Relaxed point defects in AlSi2O6 (P-1)

Each is one defect in a periodic cell, named by the atoms that it adds and removes. Nearby atoms may have rearranged, and its site needn't be the most stable one. Unless it was free, the lattice is the bulk crystal's, which may come from another functional.

One interstitial Be atom (Al8BeO48Si16, charge +2), loosely relaxed in r2SCAN+rVV10:
73
Lattice="-0.8657 -4.7554 9.1151 -10.4278 -0.0168 0.0526 -5.1949 -9.0594 0.014" pbc="T T T"
Al -9.118 -5.294 0.05
Al -6.244 -3.619 0.034
Be -12.231 -7.129 0.074
Al -4.098 -5.402 0.121
Al -11.449 -3.712 0.087
O -10.485 -9.005 0.499
O -7.449 -4.853 0.693
O -10.408 -0.475 0.709
O -12.372 -5.654 0.784
O -7.711 -8.755 1.148
O -12.843 -8.419 1.074
O -4.567 -6.845 1.071
O -9.537 -6.713 1.142
O -4.813 -4.032 1.146
O -1.873 -2.41 1.128
O -6.944 -2.209 1.117
O -10.04 -4.032 1.165
Si -4.787 -6.91 2.716
Si -7.214 -2.292 2.739
Si -7.453 -8.512 2.761
Si -12.609 -8.345 2.762
Si -9.862 -6.839 2.753
Si -9.868 -3.887 2.799
Si -4.717 -3.908 2.798
Si -2.021 -2.413 2.774
O -6.254 -7.467 3.034
O -11.405 -7.302 2.984
O -8.666 -2.861 3.118
O -3.451 -3.01 3.19
O -12.258 -9.826 3.27
O -14.032 -7.872 3.343
O -4.57 -5.428 3.31
O -7.082 -9.965 3.351
O -8.838 -7.93 3.364
O -9.605 -5.375 3.383
O -11.25 -3.328 3.411
O -6.071 -3.241 3.354
O -10.255 -10.394 5.816
O -12.113 -8.463 5.826
O -6.746 -8.444 5.833
O -7.913 -6.081 5.832
O -2.677 -5.96 5.78
O -4.217 -3.821 5.807
O -5.015 -10.494 5.923
O -9.418 -3.942 5.883
O -5.274 -6.263 5.956
O -7.632 -10.93 6.141
O -10.522 -6.39 6.113
O -12.827 -11.002 6.248
Si -9.146 -11.406 6.427
Si -11.654 -9.888 6.445
Si -6.432 -9.903 6.438
Si -11.988 -6.964 6.432
Si -6.665 -6.93 6.38
Si -9.264 -5.458 6.438
Si -4.037 -5.322 6.363
Si -14.324 -11.538 6.492
O -12.304 -7.075 8.046
O -6.794 -6.924 8.029
O -3.944 -5.195 8.012
O -9.402 -11.493 8.051
O -6.193 -9.657 8.053
O -11.393 -9.646 8.053
O -9.101 -5.318 8.087
O -14.496 -11.728 8.174
O -1.287 -4.459 8.45
O -11.914 -12.852 8.499
O -8.747 -8.871 8.481
O -13.816 -9.435 8.866
Al -9.832 -12.875 9.124
Al -2.532 -5.695 9.121
Al -7.616 -5.618 9.061
Al -15.282 -13.114 9.17

One interstitial Be atom (Al8BeO48Si16, atomic moments summing to 1.7 μB), relaxed in r2SCAN+rVV10:
73
Lattice="-0.8657 -4.7554 9.1151 -10.4278 -0.0168 0.0526 -5.1949 -9.0594 0.014" pbc="T T T"
Al -3.842 -5.377 0.012
Al -6.215 -3.629 0.027
Al -11.674 -3.859 0.054
Be -11.474 -6.843 0.279
O -12.411 -5.577 0.719
O -7.502 -4.855 0.717
O -10.317 -0.421 0.732
O -10.233 -9.369 0.942
O -7.646 -8.633 1.053
O -4.457 -6.797 1.068
O -9.904 -6.695 1.097
O -10.121 -4.028 1.093
O -4.754 -4.035 1.116
O -1.944 -2.385 1.092
O -6.945 -2.217 1.084
O -12.775 -8.488 1.156
Si -7.415 -8.429 2.658
Si -4.717 -6.886 2.679
Si -9.926 -3.862 2.712
Si -2.066 -2.357 2.728
Si -7.221 -2.326 2.688
Si -12.617 -8.414 2.8
Si -9.957 -6.831 2.767
Si -4.699 -3.912 2.753
O -6.201 -7.426 2.995
O -8.682 -2.901 3.041
O -11.418 -7.383 3.158
O -3.472 -2.972 3.2
O -12.298 -9.899 3.338
O -7.127 -9.897 3.273
O -8.782 -7.804 3.261
O -4.511 -5.413 3.316
O -9.693 -5.346 3.326
O -6.086 -3.296 3.303
O -14.028 -7.887 3.378
O -11.275 -3.257 3.358
O -10.315 -10.532 5.847
O -5.129 -10.512 5.805
O -7.825 -6.021 5.838
O -2.578 -6.014 5.826
O -9.422 -3.95 5.842
O -11.995 -8.48 5.863
O -6.796 -8.441 5.866
O -5.2 -6.343 5.94
O -4.161 -3.896 5.854
O -12.936 -10.972 6.116
O -7.701 -10.915 6.179
O -10.409 -6.405 6.162
Si -14.422 -11.516 6.449
Si -11.714 -9.966 6.431
Si -6.623 -6.93 6.408
Si -3.967 -5.409 6.379
Si -9.173 -11.479 6.499
Si -6.474 -9.908 6.475
Si -11.868 -6.996 6.503
Si -9.177 -5.417 6.483
O -6.736 -6.909 8.045
O -3.902 -5.298 8.019
O -14.693 -11.651 8.057
O -9.428 -11.566 8.125
O -11.472 -9.817 8.053
O -6.221 -9.69 8.076
O -12.153 -7.103 8.108
O -8.972 -5.251 8.105
O -3.617 -9.014 8.216
O -1.173 -4.467 8.449
O -11.838 -12.861 8.474
O -8.759 -8.896 8.487
Al -10.006 -13.058 9.093
Al -10.022 -10.051 9.142
Al -2.432 -5.678 9.112
Al -7.424 -5.465 9.135
Al -15.14 -13.036 9.169

One interstitial Be atom (Al8BeO48Si16, charge -2), loosely relaxed in r2SCAN+rVV10:
73
Lattice="-0.8657 -4.7554 9.1151 -10.4278 -0.0168 0.0526 -5.1949 -9.0594 0.014" pbc="T T T"
Al -9.268 -8.33 0.042
Al -6.333 -3.729 0.029
Al -4.019 -5.49 0.061
Al -1.314 -0.655 0.065
Al -14.268 -8.466 0.182
O -12.774 -4.938 0.671
O -7.624 -4.887 0.702
O -15.446 -9.438 1.011
O -6.95 -2.277 1.044
O -1.918 -2.222 1.038
O -12.653 -8.635 1.059
O -7.617 -8.492 1.056
O -9.728 -6.71 1.117
O -4.914 -4.152 1.11
O -10.182 -4.011 1.093
O -4.31 -6.859 1.221
O -10.301 -9.323 1.415
Si -11.596 -8.796 2.276
Si -7.234 -2.366 2.648
Si -2.126 -2.279 2.643
Si -7.339 -8.358 2.662
Si -9.817 -6.739 2.742
Si -4.749 -3.949 2.726
Si -9.982 -3.777 2.691
Si -4.566 -6.939 2.837
O -8.729 -2.828 3.023
O -6.083 -7.452 3.079
O -11.237 -7.443 3.118
O -3.545 -2.931 3.062
O -12.111 -9.961 3.274
O -7.238 -9.852 3.28
O -8.619 -7.624 3.336
O -9.73 -5.248 3.334
O -6.169 -3.412 3.286
O -11.349 -3.191 3.323
O -4.463 -5.391 3.36
O -13.929 -7.764 3.748
Be -13.066 -7.543 4.946
O -12.205 -8.468 5.743
O -10.436 -10.512 5.834
O -7.752 -6.137 5.807
O -2.636 -6.059 5.804
O -9.222 -3.952 5.83
O -4.231 -3.92 5.85
O -5.205 -10.669 5.868
O -6.726 -8.54 5.857
O -5.131 -6.458 6.019
O -10.378 -6.289 6.023
O -7.843 -10.912 6.113
O -13.017 -10.912 6.224
Si -11.816 -9.848 6.41
Si -6.573 -7.04 6.427
Si -9.054 -5.431 6.433
Si -9.313 -11.482 6.484
Si -6.555 -10.028 6.475
Si -4.04 -5.379 6.505
Si -14.43 -11.569 6.559
Si -11.722 -5.999 6.876
O -1.279 -4.566 7.591
O -11.545 -9.637 8.018
O -6.739 -7.104 8.043
O -9.537 -11.561 8.088
O -6.346 -9.847 8.089
O -12.028 -6.978 8.114
O -8.954 -5.367 8.057
O -3.795 -5.306 8.1
O -6.293 -4.433 8.076
O -14.761 -11.726 8.152
O -3.704 -8.991 8.413
O -8.873 -8.927 8.472
Al -7.325 -5.512 8.986
Al -10.161 -10.105 9.106
Al -12.482 -8.384 9.108

One interstitial Be atom (Al8BeO48Si16, charge -1, atomic moments summing to 0.8 μB), loosely relaxed in r2SCAN+rVV10:
73
Lattice="-0.8657 -4.7554 9.1151 -10.4278 -0.0168 0.0526 -5.1949 -9.0594 0.014" pbc="T T T"
Al -6.206 -3.625 0.027
Al -6.503 -0.66 0.055
Be -11.449 -6.754 0.202
O -7.509 -4.843 0.715
O -10.321 -0.408 0.732
O -12.395 -5.601 0.767
O -10.189 -9.443 1.009
O -7.637 -8.616 1.042
O -4.429 -6.778 1.054
O -9.871 -6.695 1.1
O -10.15 -4.034 1.07
O -4.749 -4.021 1.116
O -1.964 -2.376 1.093
O -6.953 -2.222 1.078
O -12.803 -8.551 1.179
Si -7.406 -8.416 2.641
Si -4.695 -6.874 2.658
Si -9.95 -3.866 2.684
Si -4.7 -3.902 2.746
Si -7.231 -2.333 2.676
Si -2.079 -2.343 2.721
Si -12.612 -8.433 2.802
Si -9.956 -6.837 2.758
O -6.174 -7.432 2.98
O -8.688 -2.928 3.021
O -11.393 -7.432 3.168
O -3.474 -2.97 3.215
O -7.139 -9.884 3.27
O -8.751 -7.768 3.268
O -4.514 -5.404 3.311
O -9.737 -5.345 3.321
O -6.09 -3.295 3.302
O -11.279 -3.235 3.348
O -12.328 -9.92 3.362
O -14.009 -7.863 3.383
O -5.158 -10.538 5.798
O -7.821 -6.031 5.842
O -2.573 -6.035 5.843
O -9.412 -3.954 5.843
O -10.331 -10.566 5.854
O -11.951 -8.484 5.877
O -6.789 -8.444 5.877
O -5.203 -6.334 5.931
O -4.137 -3.911 5.86
O -12.958 -10.957 6.075
O -7.72 -10.903 6.183
O -10.404 -6.397 6.174
Si -14.429 -11.514 6.443
Si -11.726 -9.982 6.431
Si -6.614 -6.933 6.42
Si -3.961 -5.425 6.393
Si -9.178 -11.495 6.517
Si -6.48 -9.912 6.495
Si -11.855 -7.005 6.531
Si -9.165 -5.416 6.5
O -14.676 -11.645 8.048
O -6.727 -6.903 8.05
O -3.909 -5.306 8.027
O -9.43 -11.58 8.135
O -11.502 -9.874 8.059
O -6.238 -9.711 8.092
O -3.686 -8.898 8.13
O -12.122 -7.106 8.13
O -8.953 -5.246 8.112
O -1.165 -4.463 8.443
O -11.866 -12.808 8.462
O -8.766 -8.896 8.481
Al -10.071 -13.085 9.127
Al -10.025 -10.055 9.143
Al -4.62 -10.085 9.093
Al -12.634 -8.66 9.144
Al -2.435 -5.68 9.113
Al -15.125 -13.03 9.171

One interstitial Be atom (Al8BeO48Si16, charge +1, atomic moments summing to 0.8 μB), relaxed in r2SCAN+rVV10:
73
Lattice="-0.8657 -4.7554 9.1151 -10.4278 -0.0168 0.0526 -5.1949 -9.0594 0.014" pbc="T T T"
Al -4.091 -5.452 0.028
Al -11.457 -3.692 0.062
Be -11.55 -7.121 0.367
O -12.389 -5.669 0.743
O -7.489 -4.902 0.689
O -10.28 -0.453 0.702
O -10.222 -9.412 0.924
O -7.642 -8.631 1.061
O -12.675 -8.315 1.123
O -4.528 -6.843 1.084
O -9.942 -6.738 1.108
O -4.83 -4.072 1.098
O -10.052 -4.03 1.134
O -1.851 -2.355 1.085
O -6.988 -2.205 1.059
Si -7.438 -8.455 2.679
Si -4.762 -6.903 2.709
Si -4.715 -3.917 2.737
Si -2.036 -2.375 2.723
Si -7.215 -2.292 2.677
Si -12.6 -8.353 2.807
Si -9.946 -6.828 2.786
Si -9.879 -3.86 2.764
O -6.235 -7.444 3.037
O -3.448 -3.014 3.123
O -8.663 -2.864 3.083
O -11.431 -7.308 3.201
O -12.279 -9.851 3.279
O -7.132 -9.921 3.286
O -8.815 -7.851 3.273
O -9.62 -5.352 3.336
O -4.546 -5.419 3.305
O -6.07 -3.247 3.29
O -14.041 -7.895 3.357
O -11.256 -3.281 3.367
O -10.331 -10.506 5.846
O -5.129 -10.477 5.783
O -12.024 -8.447 5.83
O -6.836 -8.424 5.805
O -7.82 -5.985 5.825
O -2.583 -5.962 5.769
O -9.415 -3.918 5.846
O -4.198 -3.878 5.828
O -5.189 -6.36 5.934
O -12.955 -10.908 6.212
O -7.715 -10.92 6.174
O -10.406 -6.376 6.161
Si -3.976 -5.386 6.35
Si -11.706 -9.912 6.444
Si -6.503 -9.887 6.405
Si -11.88 -6.951 6.435
Si -6.632 -6.924 6.368
Si -14.442 -11.488 6.457
Si -9.198 -11.469 6.489
Si -9.17 -5.39 6.477
O -6.223 -9.623 8.007
O -12.217 -7.058 8.041
O -6.751 -6.929 8.01
O -3.892 -5.28 7.995
O -14.779 -11.628 8.062
O -9.455 -11.575 8.116
O -11.422 -9.682 8.051
O -8.957 -5.227 8.108
O -11.8 -12.944 8.424
O -1.154 -4.475 8.432
O -8.771 -8.936 8.47
O -13.802 -9.428 8.839
Al -10.001 -13.076 9.083
Al -7.141 -8.368 9.12
Al -2.437 -5.625 9.1
Al -7.386 -5.509 9.079
Al -15.135 -13.044 9.158
Al -10.026 -10.098 9.151

One interstitial S atom (Al8O48SSi16, charge -2), loosely relaxed in r2SCAN+rVV10:
73
Lattice="-0.8657 -4.7554 9.1151 -10.4278 -0.0168 0.0526 -5.1949 -9.0594 0.014" pbc="T T T"
Al -6.585 -0.961 0.046
Al -8.94 -8.182 0.062
O -5.141 -0.088 0.177
O -10.188 -0.481 0.708
O -4.955 -4.138 1.045
O -1.895 -2.331 1.047
O -7.506 -8.666 1.141
O -4.268 -6.814 1.084
O -7.602 -4.948 1.11
O -10.272 -4.138 1.079
O -7.068 -2.316 1.119
O -9.48 -6.843 1.221
S -11.87 -6.42 1.181
O -12.784 -8.785 1.253
O -12.645 -5.226 1.524
Si -7.185 -8.502 2.741
Si -4.472 -6.924 2.703
Si -10.051 -4.041 2.698
Si -4.815 -3.99 2.65
Si -7.358 -2.543 2.698
Si -2.124 -2.433 2.667
Si -9.695 -7.019 2.814
Si -12.42 -8.639 2.857
O -5.798 -7.76 3.041
O -3.594 -2.982 3.018
O -8.827 -3.071 3.078
O -10.951 -8.008 3.176
O -7.13 -10.013 3.307
O -4.529 -5.443 3.321
O -11.4 -3.395 3.333
O -6.164 -3.421 3.329
O -12.456 -10.132 3.435
O -13.615 -7.694 3.413
O -9.937 -5.519 3.377
O -8.389 -7.703 3.455
O -5.261 -10.573 5.732
O -10.475 -10.546 5.755
O -12.012 -8.375 5.772
O -6.727 -8.447 5.779
O -2.561 -5.911 5.771
O -9.323 -3.913 5.814
O -4.276 -3.886 5.819
O -7.748 -6.024 5.851
O -7.843 -10.915 5.988
O -5.161 -6.365 6.122
O -13.049 -10.819 6.151
O -10.382 -6.3 6.151
Si -14.495 -11.462 6.433
Si -9.305 -11.434 6.421
Si -11.778 -9.854 6.422
Si -6.618 -9.942 6.385
Si -11.844 -6.906 6.435
Si -3.945 -5.352 6.41
Si -6.61 -7 6.485
Si -9.095 -5.382 6.456
O -8.935 -8.758 7.936
O -14.887 -11.618 8.002
O -9.529 -11.531 8.039
O -6.449 -9.847 7.999
O -11.471 -9.595 7.986
O -12.141 -6.999 8.033
O -3.695 -5.132 8.009
O -6.834 -7.1 8.08
O -8.835 -5.148 8.065
O -3.701 -8.993 8.298
O -1.062 -4.449 8.477
O -12.649 -11.471 8.913
Al -4.938 -10.014 8.972
Al -9.812 -9.814 9.047
Al -12.597 -8.486 8.992
Al -7.561 -8.66 9.08
Al -2.333 -5.631 9.112
Al -15.032 -13.033 9.173

One interstitial S atom (Al8O48SSi16, atomic moments summing to 1.4 μB), loosely relaxed in r2SCAN+rVV10:
73
Lattice="-0.8657 -4.7554 9.1151 -10.4278 -0.0168 0.0526 -5.1949 -9.0594 0.014" pbc="T T T"
O -7.596 -4.91 0.643
O -5.001 -0.387 0.624
O -10.208 -0.379 0.674
O -4.357 -6.764 1.019
O -12.75 -8.645 1.075
O -7.541 -8.637 1.078
O -9.6 -6.822 1.07
O -10.194 -4.121 1.06
O -4.929 -4.097 1.058
O -7.001 -2.287 1.057
O -1.823 -2.29 1.056
O -12.517 -5.322 2.089
Si -4.65 -6.892 2.621
Si -12.535 -8.488 2.686
Si -7.332 -8.455 2.687
Si -9.821 -6.912 2.681
Si -9.927 -3.91 2.66
Si -4.753 -3.915 2.669
Si -7.24 -2.369 2.668
Si -2.04 -2.336 2.663
O -11.213 -7.638 3.033
O -6.062 -7.534 2.991
O -8.669 -2.995 3.002
O -3.478 -2.982 3.027
O -12.343 -9.953 3.313
O -7.144 -9.924 3.313
O -13.889 -7.829 3.292
O -8.647 -7.792 3.328
O -9.707 -5.404 3.269
O -4.652 -5.413 3.277
O -6.073 -3.265 3.31
O -11.2 -3.157 3.317
S -12.483 -5.379 3.584
O -5.171 -10.52 5.743
O -10.382 -10.555 5.774
O -11.997 -8.469 5.824
O -6.803 -8.435 5.754
O -7.789 -5.988 5.759
O -9.443 -3.927 5.773
O -4.167 -3.934 5.781
O -2.582 -6.034 5.868
O -12.979 -10.943 6.033
O -7.765 -10.906 6.029
O -5.18 -6.376 6.033
O -10.385 -6.401 6.056
Si -14.446 -11.494 6.395
Si -9.22 -11.49 6.389
Si -11.755 -9.964 6.397
Si -6.538 -9.915 6.353
Si -6.643 -6.951 6.369
Si -9.16 -5.398 6.378
Si -3.965 -5.407 6.42
Si -11.82 -7.001 6.468
O -14.677 -11.592 8.007
O -9.449 -11.574 8.004
O -11.543 -9.8 8.011
O -6.343 -9.732 7.97
O -6.881 -7.03 7.983
O -8.959 -5.229 7.994
O -3.75 -5.23 8.023
O -12.045 -7.052 8.073
O -8.896 -8.928 8.426
O -6.302 -4.39 8.415
O -1.095 -4.394 8.402
O -3.608 -9.048 8.536
Al -4.873 -10.083 9.002
Al -15.04 -12.992 9.106
Al -9.824 -12.995 9.099
Al -10.124 -10.146 9.089
Al -12.509 -8.503 9.077
Al -7.217 -8.467 9.077
Al -7.527 -5.616 9.071
Al -2.308 -5.623 9.088

One interstitial S atom (Al8O48SSi16, charge +2), loosely relaxed in r2SCAN+rVV10:
73
Lattice="-0.8657 -4.7554 9.1151 -10.4278 -0.0168 0.0526 -5.1949 -9.0594 0.014" pbc="T T T"
Al -4.07 -5.397 0.022
Al -6.269 -3.707 0.041
Al -8.703 -8.221 0.104
Al -9.151 -5.332 0.058
Al -11.54 -3.799 0.101
Al -1.462 -1.012 0.084
S -11.355 -7.48 0.185
O -10.487 -8.88 0.359
O -12.74 -5.135 0.666
O -7.515 -4.863 0.722
O -10.213 -0.466 0.741
O -12.741 -8.555 1.108
O -4.45 -6.845 1.117
O -4.865 -4.101 1.146
O -9.312 -6.814 1.239
O -10.124 -4.213 1.208
O -1.785 -2.429 1.182
O -6.926 -2.284 1.165
O -7.528 -8.834 1.258
Si -4.659 -6.933 2.743
Si -9.888 -3.983 2.823
Si -4.72 -3.967 2.785
Si -2.001 -2.497 2.816
Si -7.224 -2.387 2.783
Si -7.286 -8.6 2.879
Si -12.496 -8.427 2.851
Si -9.69 -6.916 2.861
O -11.23 -7.442 2.973
O -6.08 -7.572 3.123
O -8.711 -2.906 3.072
O -3.48 -3.02 3.166
O -12.224 -9.923 3.328
O -7 -10.072 3.448
O -13.878 -7.858 3.391
O -4.517 -5.458 3.361
O -6.095 -3.356 3.378
O -8.663 -7.983 3.479
O -9.516 -5.437 3.454
O -11.281 -3.479 3.457
O -10.464 -10.613 5.833
O -5.265 -10.494 5.755
O -11.892 -8.395 5.833
O -6.911 -8.421 5.845
O -9.358 -3.853 5.824
O -2.522 -5.96 5.885
O -7.721 -5.913 5.864
O -4.242 -3.962 5.89
O -7.829 -10.908 6.143
O -13.117 -10.677 6.091
O -5.114 -6.465 6.092
O -10.344 -6.333 6.153
Si -9.28 -11.511 6.44
Si -14.509 -11.405 6.429
Si -11.767 -9.886 6.448
Si -6.604 -9.905 6.422
Si -6.612 -6.946 6.411
Si -9.121 -5.33 6.414
Si -11.789 -6.937 6.516
Si -3.928 -5.436 6.459
O -12.398 -12.301 7.895
O -14.864 -11.578 8.038
O -6.325 -9.688 8.034
O -9.487 -11.584 8.087
O -11.47 -9.736 8.074
O -12.08 -7.103 8.127
O -6.798 -6.976 8.064
O -3.801 -5.277 8.116
O -8.964 -5.189 8.07
O -3.613 -9.047 8.471
O -8.839 -8.85 8.53
O -1.2 -4.484 8.503
Al -15.206 -12.994 9.12
Al -7.622 -5.767 9.1

One interstitial S atom (Al8O48SSi16, charge -1, atomic moments summing to 0.9 μB), loosely relaxed in r2SCAN+rVV10:
73
Lattice="-0.8657 -4.7554 9.1151 -10.4278 -0.0168 0.0526 -5.1949 -9.0594 0.014" pbc="T T T"
O -5.161 -0.06 0.065
O -11.951 -6.575 0.255
O -10.163 -0.475 0.674
O -7.612 -4.945 0.98
O -5.005 -4.132 1.05
O -7.502 -8.708 1.129
O -4.319 -6.807 1.052
O -10.367 -4.265 1.135
O -1.84 -2.355 1.052
O -7.017 -2.299 1.116
O -12.79 -8.795 1.209
O -9.433 -6.832 1.17
S -11.926 -5.979 1.553
O -2.581 -5.022 1.756
Si -7.17 -8.55 2.731
Si -4.502 -6.921 2.674
Si -4.848 -3.981 2.667
Si -7.353 -2.469 2.695
Si -2.136 -2.463 2.667
Si -12.421 -8.611 2.789
Si -9.652 -7.012 2.769
Si -10.048 -4.033 2.758
O -5.768 -7.835 3.029
O -8.838 -3.019 2.978
O -3.631 -2.96 3.019
O -10.943 -7.975 3.071
O -7.133 -10.049 3.315
O -13.574 -7.61 3.343
O -4.663 -5.457 3.321
O -6.206 -3.4 3.33
O -12.469 -10.077 3.441
O -8.369 -7.723 3.419
O -9.797 -5.511 3.391
O -11.411 -3.421 3.375
O -5.217 -10.531 5.703
O -2.529 -5.959 5.745
O -10.427 -10.569 5.756
O -11.962 -8.416 5.786
O -6.788 -8.449 5.765
O -7.715 -5.984 5.807
O -9.353 -3.904 5.756
O -4.235 -3.94 5.788
O -7.811 -10.928 6.004
O -13.017 -10.865 6.13
O -5.126 -6.426 6.116
O -10.332 -6.343 6.113
Si -14.484 -11.466 6.406
Si -9.267 -11.497 6.385
Si -11.752 -9.906 6.408
Si -6.582 -9.941 6.357
Si -6.606 -6.991 6.441
Si -11.799 -6.93 6.41
Si -9.081 -5.363 6.403
Si -3.912 -5.406 6.393
O -14.863 -11.608 7.973
O -9.493 -11.58 8.008
O -6.435 -9.804 7.976
O -11.484 -9.697 7.999
O -6.89 -7.1 8.033
O -12.079 -7.018 8.015
O -3.663 -5.184 7.992
O -8.838 -5.134 8.011
O -9.011 -8.781 8.216
O -3.677 -9.017 8.368
O -1.047 -4.45 8.444
Al -12.57 -8.471 8.947
Al -4.933 -10.043 8.99
Al -15.013 -13.013 9.145
Al -9.781 -12.995 9.141
Al -9.943 -10.051 9.095
Al -7.435 -8.587 9.097
Al -7.479 -5.677 9.13
Al -2.291 -5.644 9.103

One interstitial S atom (Al8O48SSi16, charge +1, atomic moments summing to 0.7 μB), loosely relaxed in r2SCAN+rVV10:
73
Lattice="-0.8657 -4.7554 9.1151 -10.4278 -0.0168 0.0526 -5.1949 -9.0594 0.014" pbc="T T T"
O -10.496 -8.903 0.084
Al -14.209 -8.269 0.108
Al -8.772 -8.193 0.111
Al -9.222 -5.353 0.079
Al -4.034 -5.414 0.067
Al -6.298 -3.751 0.095
Al -11.565 -3.74 0.096
Al -6.769 -0.992 0.112
Al -1.439 -0.925 0.079
O -12.761 -5.009 0.727
O -7.569 -4.904 0.752
O -10.219 -0.431 0.77
O -4.35 -6.857 1.173
O -9.435 -6.822 1.228
O -10.151 -4.168 1.197
O -4.903 -4.171 1.197
O -6.882 -2.34 1.245
O -1.791 -2.346 1.171
O -12.821 -8.796 1.251
O -7.548 -8.759 1.251
Si -4.607 -6.962 2.794
Si -9.79 -6.936 2.833
Si -9.925 -3.978 2.817
Si -4.712 -4.003 2.824
Si -2.025 -2.438 2.796
Si -12.531 -8.535 2.858
Si -7.309 -8.535 2.872
Si -7.208 -2.437 2.858
O -11.283 -7.521 3.014
O -6.078 -7.533 3.118
O -8.706 -2.96 3.102
O -3.498 -2.992 3.136
O -7.043 -10.017 3.44
O -4.438 -5.481 3.412
O -9.64 -5.449 3.435
O -11.302 -3.415 3.439
O -12.203 -10 3.458
O -13.889 -7.931 3.476
O -8.687 -7.929 3.468
O -6.092 -3.432 3.451
O -10.483 -10.58 5.823
O -5.321 -10.598 5.803
O -11.837 -8.336 5.826
O -9.284 -3.844 5.836
O -6.839 -8.437 5.901
O -7.733 -5.987 5.873
O -2.533 -5.935 5.873
O -4.221 -3.934 5.869
O -7.873 -10.863 6.144
O -13.201 -10.513 6.098
O -5.121 -6.436 6.18
O -10.353 -6.253 6.17
Si -9.312 -11.489 6.445
Si -11.781 -9.832 6.423
Si -9.082 -5.32 6.445
Si -14.488 -11.405 6.457
Si -6.613 -9.932 6.475
Si -6.609 -6.958 6.494
Si -11.783 -6.884 6.514
Si -3.925 -5.399 6.472
O -12.011 -12.564 7.09
O -14.731 -11.58 8.086
O -9.488 -11.557 8.089
O -6.333 -9.757 8.09
O -11.513 -9.7 8.055
O -12.075 -7.049 8.123
O -6.843 -7.019 8.13
O -8.922 -5.195 8.092
O -3.746 -5.212 8.111
S -12.145 -12.317 8.531
O -3.672 -8.954 8.517
O -6.321 -13.463 8.552
O -8.865 -8.878 8.57

One interstitial Na atom (Al8NaO48Si16, charge -3), loosely relaxed in r2SCAN+rVV10:
73
Lattice="-0.8657 -4.7554 9.1151 -10.4278 -0.0168 0.0526 -5.1949 -9.0594 0.014" pbc="T T T"
Al -8.936 -5.19 0.039
Al -6.682 -3.903 0.04
O -10.21 -9.4 0.708
O -12.825 -4.872 0.726
O -9.658 -6.759 1.034
O -4.968 -4.051 1.027
O -1.823 -2.221 1.016
O -12.785 -8.607 1.077
O -7.502 -8.5 1.074
O -4.506 -6.781 1.07
O -10.108 -3.975 1.113
O -7.127 -2.273 1.108
O -15.392 -9.469 1.226
O -7.546 -5 1.227
Si -9.887 -6.859 2.622
Si -4.752 -3.892 2.615
Si -2.06 -2.312 2.606
Si -12.579 -8.439 2.668
Si -7.317 -8.417 2.669
Si -4.67 -6.9 2.663
Si -9.961 -3.863 2.712
Si -7.301 -2.341 2.705
O -11.31 -7.493 3.028
O -3.502 -2.951 2.991
O -6.123 -7.427 3.158
O -8.695 -2.985 3.207
O -12.331 -9.908 3.322
O -7.2 -9.897 3.293
O -8.666 -7.714 3.281
O -9.757 -5.375 3.297
O -4.596 -5.377 3.268
O -11.33 -3.257 3.326
O -6.103 -3.277 3.31
O -13.885 -7.764 3.354
Na -7.331 -5.376 3.532
O -10.415 -10.59 5.84
O -5.168 -10.576 5.842
O -6.683 -8.445 5.848
O -2.609 -6.059 5.799
O -7.785 -6.043 5.839
O -4.155 -3.91 5.842
O -11.969 -8.453 5.885
O -9.283 -3.934 5.859
O -7.778 -10.869 5.957
O -10.39 -6.366 5.971
O -5.199 -6.309 6.118
O -12.989 -10.874 6.165
Si -9.191 -11.458 6.449
Si -6.548 -9.951 6.441
Si -14.427 -11.514 6.544
Si -11.724 -9.924 6.527
Si -6.617 -6.978 6.527
Si -11.814 -6.941 6.47
Si -9.185 -5.429 6.476
Si -3.912 -5.383 6.482
O -1.105 -4.329 7.946
O -6.385 -9.849 8.049
O -14.651 -11.606 8.14
O -9.351 -11.551 8.057
O -11.522 -9.765 8.124
O -8.932 -8.848 8.056
O -6.85 -7.056 8.114
O -11.971 -7.029 8.077
O -8.994 -5.338 8.072
O -3.713 -5.23 8.078
O -3.669 -8.932 8.441
O -6.291 -4.414 8.462
Al -9.802 -12.96 9.112
Al -4.931 -10.147 9.099
Al -12.41 -8.432 9.143
Al -7.556 -5.627 9.141
Al -1.981 -5.395 9.094
Al -15.373 -13.181 9.163
